Relaxed surfaces of ZrTi3O8 (P2)

Miller indices refer to the conventional cell with roughly a = 4.7 Å, b = 5.5 Å, c = 5.0 Å, beta = 90.3°. A slab's termination, or an adsorbate's site, needn't be the most stable one. Unless it was free, the lattice is the bulk crystal's, which may come from another functional.

A (010) slab (16 O, 6 Ti and 2 Zr atoms), relaxed in r2SCAN with the first 12 atoms held:
24
Lattice="4.6682 0 0 0.1055 4.9767 0 0 0 24.8916" pbc="T T F"
O 1.091 0.855 10.378
O 3.682 4.122 10.378
Ti 0.053 2.488 10.74
Ti 2.334 0 11.496
O 3.486 1.597 11.829
O 1.287 3.38 11.829
O 1.383 0.906 13.063
O 3.391 4.071 13.063
Ti 2.387 2.488 13.458
Zr 0 0 14.225
O 3.609 1.732 14.641
O 1.164 3.244 14.641
O 1.316 1.136 7.468
O 3.457 3.841 7.468
Ti 2.387 2.488 8.117
Zr 0 0 8.539
O 3.623 1.648 9.144
O 1.151 3.328 9.144
O 1.117 0.897 15.937
O 3.656 4.08 15.937
Ti 0.053 2.488 16.395
Ti 2.334 0 16.905
O 3.527 1.437 17.389
O 1.246 3.54 17.389

A (101) slab (48 O, 18 Ti and 6 Zr atoms), relaxed in r2SCAN:
72
Lattice="6.7518 0 0 0 11.1259 0 0 0 25.3227" pbc="T T F"
O 0.155 8.04 7.382
Ti 1.276 9.37 7.516
O 6.426 5.238 7.631
O 0.262 10.744 7.601
O 5.782 2.082 8.011
O 2.541 0.916 8.4
Ti 6.316 3.801 8.609
O 2.083 6.43 8.818
O 1.271 3.112 8.964
Zr 0.105 6.753 8.963
Zr 0.522 1.048 9.074
Ti 3.956 1.755 9.1
O 2.127 9.047 9.051
O 4.566 3.63 9.471
Ti 3.421 7.424 9.52
O 4.781 8.869 9.519
O 4.824 6.266 9.64
O 4.99 0.481 9.757
O 0.024 4.797 10.328
O 0.328 10.477 10.503
O 2.919 2.13 10.796
O 0.284 7.796 10.813
Ti 5.124 10.001 10.819
O 0.208 2.084 10.896
Ti 1.481 3.623 10.904
Ti 4.746 4.717 10.975
Ti 1.604 9.296 11.108
O 2.889 7.7 11.217
O 2.922 4.87 11.26
O 3.166 10.363 11.27
O 5.018 6.18 12.304
O 5.264 0.561 12.374
Zr 3.302 0.983 12.406
O 5.086 3.443 12.398
O 5.212 8.987 12.539
Ti 6.461 7.339 12.601
Ti 6.6 1.776 12.721
O 1.098 3.424 12.784
O 1.045 6.124 12.949
Zr 3.007 6.546 12.917
O 1.223 9.006 12.924
O 1.292 0.617 13.019
O 3.42 2.137 14.105
O 3.143 4.8 14.053
O 3.387 10.433 14.062
Ti 4.705 3.733 14.214
Ti 1.563 10.28 14.347
O 6.102 7.647 14.427
Ti 4.828 9.186 14.419
O 6.025 2.233 14.509
Ti 1.186 4.438 14.503
O 3.39 7.693 14.526
O 5.982 4.914 14.819
O 6.286 10.36 14.994
O 1.32 6.044 15.566
O 1.485 0.703 15.683
Ti 2.889 1.861 15.802
O 1.528 3.306 15.804
O 1.744 9.193 15.851
Zr 5.788 6.611 16.249
Ti 2.353 7.318 16.223
O 4.183 3.484 16.272
Zr 6.204 1.19 16.36
O 5.038 8.675 16.359
O 4.226 0.868 16.505
Ti 6.745 9.364 16.713
O 3.768 6.479 16.923
O 0.528 7.645 17.312
O 6.047 5.181 17.722
O 6.636 10.801 17.691
Ti 5.033 3.807 17.807
O 6.155 2.477 17.94

A (010) slab (16 O, 6 Ti and 2 Zr atoms), relaxed in r2SCAN with the first 12 atoms held:
24
Lattice="4.6682 0 0 0.1055 4.9767 0 0 0 24.8255" pbc="T T F"
O 1.383 0.906 10.185
O 3.391 4.071 10.185
Ti 2.387 2.488 10.579
Zr 0 0 11.347
O 3.609 1.732 11.763
O 1.164 3.244 11.763
O 1.091 0.855 13.063
O 3.682 4.122 13.063
Ti 0.053 2.488 13.424
Ti 2.334 0 14.181
O 3.486 1.597 14.513
O 1.287 3.38 14.513
O 1.191 1.093 7.488
O 3.583 3.883 7.488
Ti 0.053 2.488 8.079
Ti 2.334 0 8.491
O 3.499 1.524 9.009
O 1.275 3.453 9.009
O 1.361 0.946 15.74
O 3.412 4.031 15.74
Ti 2.387 2.488 16.257
Zr 0 0 16.741
O 3.497 1.533 17.361
O 1.276 3.444 17.361

A (11-1) slab (32 O, 12 Ti and 4 Zr atoms), relaxed in r2SCAN with the first 20 atoms held:
48
Lattice="6.896 0 0 -3.2314 6.5036 0 0 0 26.1654" pbc="T T F"
O 1.62 1.321 10.926
Ti -0.217 1.466 11.448
Ti -1.832 4.772 11.481
O 4.843 0.936 11.561
Zr 3.231 2.123 11.846
O 3.566 5.846 11.811
Ti 1.616 5.419 11.873
O -0.334 5.562 12.279
O 1.859 3.692 12.567
O 4.604 3.489 12.902
O 0.084 1.75 13.263
O 2.714 1.461 13.74
O 1.62 6.079 13.808
Ti -0.217 6.225 14.33
Ti 1.399 3.027 14.363
O -2.053 5.695 14.443
Zr 6.463 0.378 14.727
O -0.099 4.1 14.693
Ti 4.847 3.674 14.754
O 2.897 3.817 15.161
O 0.509 5.291 7.654
O 5.125 3.084 7.898
O 3.061 4.909 8.032
O 1.533 2.599 8.412
Ti 3.457 3.192 8.597
Ti 1.819 6.12 8.618
Zr -0.147 3.786 8.782
O 3.479 1.116 8.883
Ti 1.633 0.737 9.162
O -0.293 0.806 9.303
O -1.402 5.412 9.708
O 1.344 5.104 10.084
O 3.719 3.491 10.412
O -0.526 3.159 10.821
O 5.106 2 15.419
O 0.961 1.78 15.77
O 0.08 6.494 16.13
O 2.719 6.2 16.614
O -2.063 4.409 16.835
Ti 2.975 4.341 16.984
Ti 4.733 1.31 17.405
Ti 1.128 1.963 17.619
O 3.147 2.476 17.584
O 1.205 4.031 17.702
Zr -0.415 5.442 17.708
O -0.679 2.125 18.08
O 1.486 0.357 18.322
O 4.174 0.146 18.617

A (021) slab (40 O, 15 Ti and 5 Zr atoms), relaxed in r2SCAN with the first 24 atoms held:
60
Lattice="4.6682 0 0 0.2109 11.4025 0 0 0 26.4925" pbc="T T F"
Ti 2.387 3.054 11.045
Ti 4.826 8.725 11.1
O 3.391 4.628 11.472
O 3.592 7.415 11.616
O 3.788 10.327 11.581
O 3.609 1.817 11.708
O 1.091 0.417 12.416
O 1.164 3.137 12.446
O 1.489 6.21 12.356
O 1.393 8.972 12.485
Zr 0.105 4.852 12.929
Ti 2.545 10.528 12.974
Ti 0.053 1.667 13.528
Ti 2.492 7.399 13.473
O 3.496 8.973 13.9
O 3.486 0.357 14.044
O 3.682 3.268 14.009
O 3.715 6.162 14.136
O 1.197 4.761 14.844
O 1.594 10.554 14.784
O 1.287 1.913 14.913
O 1.27 7.482 14.874
Ti 2.44 3.47 15.402
Zr 0.211 9.196 15.357
O 0.606 5.705 7.418
O 1.628 8.793 7.504
O 1.463 0.22 7.613
O 1.109 3.055 7.592
Zr 0.269 7.515 8.195
Ti 2.174 1.766 8.279
Ti 0.195 4.333 8.564
Ti 2.358 10.123 8.559
O 3.441 0.239 8.941
O 3.463 3.062 9.11
O 3.555 6.005 9.138
O 3.777 8.896 9.179
O 1.371 1.813 9.973
O 1.187 7.453 9.991
O 1.291 4.598 10.055
O 1.296 10.183 10.055
Zr 4.598 0.458 10.481
Ti 2.48 6.128 10.529
Ti 2.305 0.43 15.871
Ti 0.214 6.075 15.915
O 3.423 1.96 16.364
O 3.757 7.635 16.438
O 3.563 4.738 16.473
O 3.806 10.541 16.55
O 1.239 0.486 17.274
O 1.451 3.478 17.347
O 1.305 6.242 17.28
O 1.223 9.086 17.384
Zr 4.651 2.139 17.928
Ti 2.637 7.83 17.891
Ti 2.67 4.777 18.126
Ti 4.661 10.367 18.208
O 3.53 9.129 18.873
O 3.666 3.554 18.978
O 3.05 6.381 18.95
O 4.192 0.527 19.077

A (110) slab (24 O, 9 Ti and 3 Zr atoms), relaxed in r2SCAN with the first 16 atoms held:
36
Lattice="4.9778 0 0 -0.0989 7.2615 0 0 0 24.9199" pbc="T T F"
O 4.1 1.207 10.252
O 0.836 4.697 10.269
O 1.572 2.409 11.075
O 3.169 6.078 11.078
Ti 2.489 0.794 11.307
Ti 2.439 4.376 11.266
O 4.043 3.45 11.755
O 0.779 7.089 11.896
O 3.406 0.847 12.938
O 1.709 4.487 12.975
Zr 0 3.464 13.547
Ti -0.049 7.135 13.58
O 0.935 1.697 13.844
O 4.1 5.469 13.828
O 3.268 3.079 14.653
O 1.572 6.671 14.651
O 2.664 1.696 7.153
O 2.107 5.268 7.236
Ti 2.504 7.125 7.72
Ti 2.277 3.457 7.797
O 4.176 6.738 8.112
O 0.65 2.938 8.337
O 1.789 0.127 9.365
O 3.255 3.749 9.357
Ti 4.903 2.891 10.003
Zr -0.088 6.496 9.959
Ti 2.557 1.356 14.816
Ti 2.446 5.044 14.84
O 4.216 0.508 15.389
O 0.799 4.184 15.48
O 1.945 1.333 16.547
O 3.195 5.003 16.498
Zr 0.162 0.856 17.115
Ti 4.832 4.507 17.056
O 4.755 2.78 17.752
O 0.259 6.191 17.773

A (111) slab (32 O, 12 Ti and 4 Zr atoms), relaxed in r2SCAN with the first 20 atoms held:
48
Lattice="6.7518 0 0 3.1547 6.5411 0 0 0 26.1439" pbc="T T F"
O 3.048 1.657 11.016
Ti 4.953 1.786 11.494
Ti 6.531 5.003 11.46
O 6.859 1.301 11.591
O 7.914 6.214 11.751
Ti 1.577 2.43 11.892
Zr 3.155 5.656 11.864
O 5.147 5.804 12.415
O 2.888 3.809 12.64
O 7.019 3.716 12.791
O 4.776 1.917 13.353
O 1.976 1.698 13.707
O 9.799 6.388 13.942
Ti 3.376 3.193 14.387
Ti 4.953 6.517 14.42
O 6.859 6.032 14.517
O 4.759 4.404 14.677
Ti 5.174 0.62 14.818
Zr 6.752 3.846 14.79
O 1.992 3.994 15.341
O 4.389 5.591 7.629
O 8.44 5.274 7.89
O 6.289 3.528 8.047
O 1.211 1.546 8.528
O 3.292 3.059 8.496
Ti 9.668 6.483 8.489
Ti 8.039 3.549 8.606
Ti 4.808 4.26 8.781
Zr 3.124 0.997 9.039
O 5.138 1.054 9.349
O 6.076 5.63 9.739
O 3.434 5.494 9.912
O 7.954 3.708 10.449
O 5.149 3.46 10.809
O 6.45 2.035 15.586
O 3.814 1.919 15.733
O 1.618 0.168 16.244
O 8.718 6.429 16.608
O 6.692 4.582 16.898
Ti 8.573 4.617 17.119
Ti 6.867 1.438 17.482
Zr 3.609 2.022 17.721
O 3.622 4.222 17.696
Ti 5.12 5.68 17.737
O 1.6 2.665 17.766
O 5.497 2.191 18.335
O 3.233 0.2 18.484
O 0.653 0.119 18.601
